Relaxed structures: Pm-3m LaZn(110) on Ibam Ba2ZnBi2(011)

6 cells of LaZn(110) on 2 of Ba2ZnBi2(011), with [001] along [100]; the film is strained by +1.2% and −2.3% in the plane and +1.0% along its normal. The learned potential PET-MAD placed the film on the substrate, for up to three pairs of terminations. DFT then relaxed up to 6 Å on each side of the interface, with the rest of the substrate held and the rest of the film rigid, and the same atoms of each slab alone.

The interface (28 Ba, 28 Bi, 30 La and 44 Zn atoms), relaxed in r2SCAN+rVV10:
130
Lattice="7.3039 0 0 0 16.041 0 0 0 48" pbc="T T F"
Bi 5.774 3.57 7.102
Bi 2.122 11.591 7.102
Ba 2.049 3.304 7.397
Ba 5.7 11.325 7.397
Zn 6.791 5.756 8.115
Zn 3.139 13.777 8.115
Ba 5.768 0.446 8.834
Ba 2.116 8.466 8.834
Bi 2.145 0.104 8.963
Bi 5.797 8.125 8.963
Bi 1.476 5.234 10.3
Bi 5.128 13.255 10.3
Ba 5.037 4.831 10.598
Ba 1.385 12.852 10.598
Zn 7.271 7.41 11.262
Zn 3.619 15.431 11.262
Ba 1.513 1.924 12.017
Ba 5.165 9.945 12.017
Bi 5.179 1.633 12.16
Bi 1.528 9.654 12.16
Bi 5.776 6.742 13.596
Bi 2.124 14.763 13.596
Ba 2.139 6.451 13.739
Ba 5.791 14.471 13.739
Zn 3.652 0.962 14.469
Zn 0 8.982 14.469
Ba 5.791 3.493 15.198
Ba 2.139 11.514 15.198
Bi 2.124 3.202 15.342
Bi 5.776 11.222 15.342
Bi 5.179 0.29 16.777
Bi 1.528 8.311 16.777
Ba 1.513 -0.001 16.921
Ba 5.165 8.02 16.921
Zn 3.652 2.53 17.65
Zn 0 10.551 17.65
Ba 1.513 5.062 18.379
Ba 5.165 13.082 18.379
Bi 5.179 4.77 18.523
Bi 1.528 12.791 18.523
Bi 2.124 1.859 19.959
Bi 5.776 9.879 19.959
Ba 5.791 1.568 20.102
Ba 2.139 9.588 20.102
Zn 3.652 4.099 20.831
Zn 0 12.119 20.831
Ba 5.791 6.63 21.561
Ba 2.139 14.651 21.561
Bi 2.124 6.339 21.704
Bi 5.776 14.36 21.704
Ba 1.456 3.17 23.199
Ba 5.155 11.217 23.223
Bi 1.486 11.425 23.249
Bi 5.098 3.362 23.288
Zn 3.651 5.686 23.954
Zn 0.056 13.714 24.049
Bi 5.173 7.987 24.62
Ba 1.569 8.124 24.776
Bi 1.618 15.98 24.805
Ba 5.28 0.105 24.923
Ba 5.471 5.187 26.622
Ba 2.038 12.883 26.695
Ba 2.162 2.265 27.355
Ba 5.53 9.702 27.435
Zn 0.494 15.617 27.396
Bi 1.733 5.634 27.481
Bi 5.725 13.363 27.616
Bi 1.809 9.713 27.865
Bi 5.822 1.884 28.015
Zn 3.308 7.521 28.854
La 3.526 15.599 29.536
Zn 0.891 7.61 29.877
La 7.161 4.411 30.184
Zn 5.527 7.455 30.156
La 7.071 15.488 30.216
La 7.181 10.91 30.315
Zn 4.792 12.946 30.426
La 3.365 4.953 30.465
Zn 4.862 2.11 30.647
Zn 2.004 13.155 30.601
Zn 1.938 1.954 30.705
La 3.413 10.074 30.677
Zn 2.061 15.708 32.466
Zn 4.757 15.756 32.513
La 7.095 7.663 32.791
Zn 5.504 4.931 32.933
Zn 1.351 4.859 32.988
La 3.331 7.602 32.982
Zn 5.503 10.427 33.038
La 7.042 13.28 33.013
La 7.055 2.026 33.073
Zn 1.407 10.473 33.059
La 3.493 12.941 33.132
La 3.445 2.463 33.221
Zn 1.581 2.283 35.685
Zn 5.233 2.283 35.685
La 3.407 4.956 35.685
La 7.059 4.956 35.685
Zn 1.581 7.63 35.685
Zn 5.233 7.63 35.685
La 3.407 10.303 35.685
La 7.059 10.303 35.685
Zn 1.581 12.977 35.685
Zn 5.233 12.977 35.685
La 3.407 15.65 35.685
La 7.059 15.65 35.685
La 3.409 2.283 38.266
La 7.061 2.283 38.266
La 3.409 7.63 38.266
La 7.061 7.63 38.266
La 3.409 12.977 38.266
La 7.061 12.977 38.266
Zn 1.585 4.961 38.419
Zn 5.237 4.961 38.419
Zn 1.585 10.308 38.419
Zn 5.237 10.308 38.419
Zn 1.585 15.655 38.419
Zn 5.237 15.655 38.419
Zn 1.585 2.266 40.851
Zn 5.237 2.266 40.851
Zn 1.585 7.613 40.851
Zn 5.237 7.613 40.851
Zn 1.585 12.96 40.851
Zn 5.237 12.96 40.851
La 3.407 4.941 40.961
La 7.059 4.941 40.961
La 3.407 10.288 40.961
La 7.059 10.288 40.961
La 3.407 15.635 40.961
La 7.059 15.635 40.961

The strained slab of Pm-3m LaZn(110) alone (30 La and 30 Zn atoms), relaxed in r2SCAN+rVV10:
60
Lattice="7.3039 0 0 0 16.041 0 0 0 24" pbc="T T F"
Zn 1.505 2.236 6.832
Zn 5.345 2.238 6.834
La 3.424 4.868 6.758
La 7.076 4.954 6.82
Zn 1.724 7.582 6.831
Zn 5.125 7.58 6.832
La 7.076 10.218 6.791
La 3.426 10.294 6.798
Zn 1.559 12.93 6.835
Zn 5.29 12.931 6.833
La 3.426 15.606 6.807
La 7.077 15.599 6.768
La 3.428 2.204 9.335
Zn 1.655 4.916 9.288
Zn 5.194 4.917 9.287
La 7.081 7.579 9.33
Zn 1.607 10.265 9.293
Zn 5.243 10.264 9.293
Zn 1.543 15.611 9.288
Zn 5.307 15.614 9.289
La 7.079 2.293 9.423
La 3.429 7.603 9.426
La 7.077 12.905 9.392
La 3.428 12.963 9.367
Zn 1.599 2.238 12.009
Zn 5.251 2.238 12.009
La 3.425 4.911 12.009
La 7.077 4.911 12.009
Zn 1.599 7.585 12.009
Zn 5.251 7.585 12.009
La 3.425 10.258 12.009
La 7.077 10.258 12.009
Zn 1.599 12.932 12.009
Zn 5.251 12.932 12.009
La 3.425 15.605 12.009
La 7.077 15.605 12.009
La 3.426 2.238 14.59
La 7.079 2.238 14.59
La 3.426 7.585 14.59
La 7.079 7.585 14.59
La 3.426 12.932 14.59
La 7.079 12.932 14.59
Zn 1.603 4.916 14.743
Zn 5.255 4.916 14.743
Zn 1.603 10.263 14.743
Zn 5.255 10.263 14.743
Zn 1.603 15.61 14.743
Zn 5.255 15.61 14.743
Zn 1.603 2.221 17.176
Zn 5.255 2.221 17.176
Zn 1.603 7.568 17.176
Zn 5.255 7.568 17.176
Zn 1.603 12.915 17.176
Zn 5.255 12.915 17.176
La 3.425 4.897 17.285
La 7.077 4.897 17.285
La 3.425 10.244 17.285
La 7.077 10.244 17.285
La 3.425 15.591 17.285
La 7.077 15.591 17.285
